Relaxed structures: P-6m2 WC(10-11) on Fm-3m Yb(100)

5 cells of WC(10-11) on 4 of Yb(100), with [10-1-2] along [011]; the film is strained by +4.2% and −0.2% in the plane and −0.9% along its normal. The learned potential PET-MAD placed the film on the substrate, for up to three pairs of terminations. DFT then relaxed up to 6 Å on each side of the interface, with the rest of the substrate held and the rest of the film rigid, and the same atoms of each slab alone.

The interface (35 C, 35 W and 20 Yb atoms), relaxed in r2SCAN+rVV10:
90
Lattice="-7.5654 0 0 -3.7827 -7.5654 0 0 0 38.4" pbc="T T F"
Yb -7.566 -3.791 6.588
Yb -3.783 -3.791 6.588
Yb -7.566 -0.008 6.588
Yb -3.783 -0.008 6.588
Yb -9.459 -5.678 9.398
Yb -5.676 -5.678 9.398
Yb -5.676 -1.895 9.398
Yb -1.894 -1.895 9.398
Yb -7.565 -3.783 12.253
Yb -3.783 -3.783 12.253
Yb -3.783 0 12.253
Yb 0 0 12.253
Yb -9.462 -5.668 14.917
Yb -5.675 -5.668 14.886
Yb -5.669 -1.867 14.891
Yb -1.888 -1.906 14.89
Yb -7.501 -3.711 17.472
Yb -3.72 -0.049 17.467
Yb -3.887 -7.448 17.668
Yb -3.881 -3.882 17.67
W -5.821 -5.669 19.625
W -9.442 -7.101 19.739
W -9.44 -4.249 19.742
W -5.734 -2.504 19.684
W -1.958 -1.271 19.68
C -3.612 -5.671 19.787
C -7.296 -7.221 19.936
C -7.297 -4.12 19.934
C -3.552 -2.683 19.899
C -7.342 -1.099 19.893
W -4.082 -7.175 21.431
W -4.081 -4.173 21.432
W -7.828 -5.675 21.505
W -7.839 -2.633 21.48
W -4.056 -1.147 21.481
C -9.46 -7.189 21.829
C -5.677 -5.674 21.768
C -9.46 -4.16 21.83
C -5.673 -2.651 21.797
C -1.889 -1.132 21.796
W -6.189 -7.186 23.347
W -6.189 -4.163 23.347
W -9.98 -5.674 23.351
W -2.412 -2.649 23.35
W -6.195 -1.134 23.35
C -4.02 -7.188 23.649
C -4.02 -4.164 23.649
C -7.795 -5.677 23.673
C -7.798 -2.651 23.665
C -4.016 -1.136 23.665
W -8.317 -7.191 25.207
W -4.534 -5.677 25.207
W -8.317 -4.164 25.207
W -4.534 -2.651 25.207
W -0.752 -1.138 25.207
C -6.142 -7.188 25.529
C -9.925 -5.674 25.529
C -6.142 -4.161 25.529
C -2.359 -2.648 25.529
C -6.142 -1.135 25.529
W -10.438 -7.19 27.081
W -6.655 -5.677 27.081
W -2.872 -4.164 27.081
W -6.655 -2.651 27.081
W -2.872 -1.137 27.081
C -8.26 -7.188 27.392
C -4.477 -5.675 27.392
C -8.26 -4.162 27.392
C -4.477 -2.649 27.392
C -0.694 -1.136 27.392
W -4.996 -7.188 28.969
W -8.779 -5.675 28.969
W -4.996 -4.162 28.969
W -8.779 -2.649 28.969
W -4.996 -1.136 28.969
C -10.397 -7.188 29.266
C -6.614 -5.675 29.266
C -2.831 -4.162 29.266
C -6.614 -2.649 29.266
C -2.831 -1.136 29.266
W -7.176 -7.187 30.8
W -3.393 -5.674 30.8
W -7.176 -4.161 30.8
W -3.393 -2.648 30.8
W -7.176 -1.135 30.8
C -4.903 -7.184 31.087
C -8.686 -5.671 31.087
C -4.903 -4.158 31.087
C -8.686 -2.645 31.087
C -4.903 -1.132 31.087

The strained slab of P-6m2 WC(10-11) alone (35 C and 35 W atoms), relaxed in r2SCAN+rVV10:
70
Lattice="-7.5654 0 0 -3.7827 -7.5654 0 0 0 25.6" pbc="T T F"
W -9.499 -7.17 7.112
W -5.717 -5.657 7.112
W -9.499 -4.143 7.112
W -5.717 -2.63 7.112
W -1.934 -1.117 7.112
C -7.309 -7.172 7.321
C -3.526 -5.659 7.321
C -7.309 -4.146 7.321
C -3.526 -2.633 7.321
C -7.308 -1.12 7.321
W -4.039 -7.172 8.879
W -7.822 -5.659 8.879
W -4.039 -4.146 8.879
W -7.822 -2.633 8.879
W -4.039 -1.12 8.879
C -9.44 -7.173 9.186
C -5.657 -5.66 9.186
C -9.44 -4.147 9.186
C -5.657 -2.634 9.186
C -1.875 -1.121 9.186
W -6.17 -7.176 10.749
W -9.953 -5.663 10.749
W -6.17 -4.149 10.749
W -2.387 -2.636 10.749
W -6.17 -1.123 10.749
C -3.995 -7.177 11.066
C -7.778 -5.664 11.066
C -3.995 -4.151 11.066
C -7.778 -2.638 11.066
C -3.995 -1.124 11.066
W -8.293 -7.179 12.61
W -4.51 -5.666 12.61
W -8.293 -4.153 12.61
W -4.51 -2.64 12.61
W -0.727 -1.127 12.61
C -6.117 -7.176 12.933
C -9.9 -5.663 12.933
C -6.117 -4.15 12.933
C -2.335 -2.637 12.933
C -6.117 -1.124 12.933
W -10.413 -7.178 14.484
W -6.63 -5.665 14.484
W -2.848 -4.152 14.484
W -6.63 -2.639 14.484
W -2.848 -1.126 14.484
C -8.235 -7.176 14.796
C -4.453 -5.663 14.796
C -8.235 -4.15 14.796
C -4.452 -2.637 14.796
C -0.67 -1.124 14.796
W -4.972 -7.176 16.373
W -8.755 -5.663 16.373
W -4.972 -4.15 16.373
W -8.755 -2.637 16.373
W -4.972 -1.124 16.373
C -10.372 -7.176 16.669
C -6.589 -5.663 16.669
C -2.807 -4.15 16.669
C -6.589 -2.637 16.669
C -2.807 -1.124 16.669
W -7.152 -7.176 18.204
W -3.369 -5.663 18.204
W -7.152 -4.15 18.204
W -3.369 -2.637 18.204
W -7.152 -1.123 18.204
C -4.879 -7.172 18.49
C -8.661 -5.659 18.49
C -4.879 -4.146 18.49
C -8.661 -2.633 18.49
C -4.879 -1.12 18.49
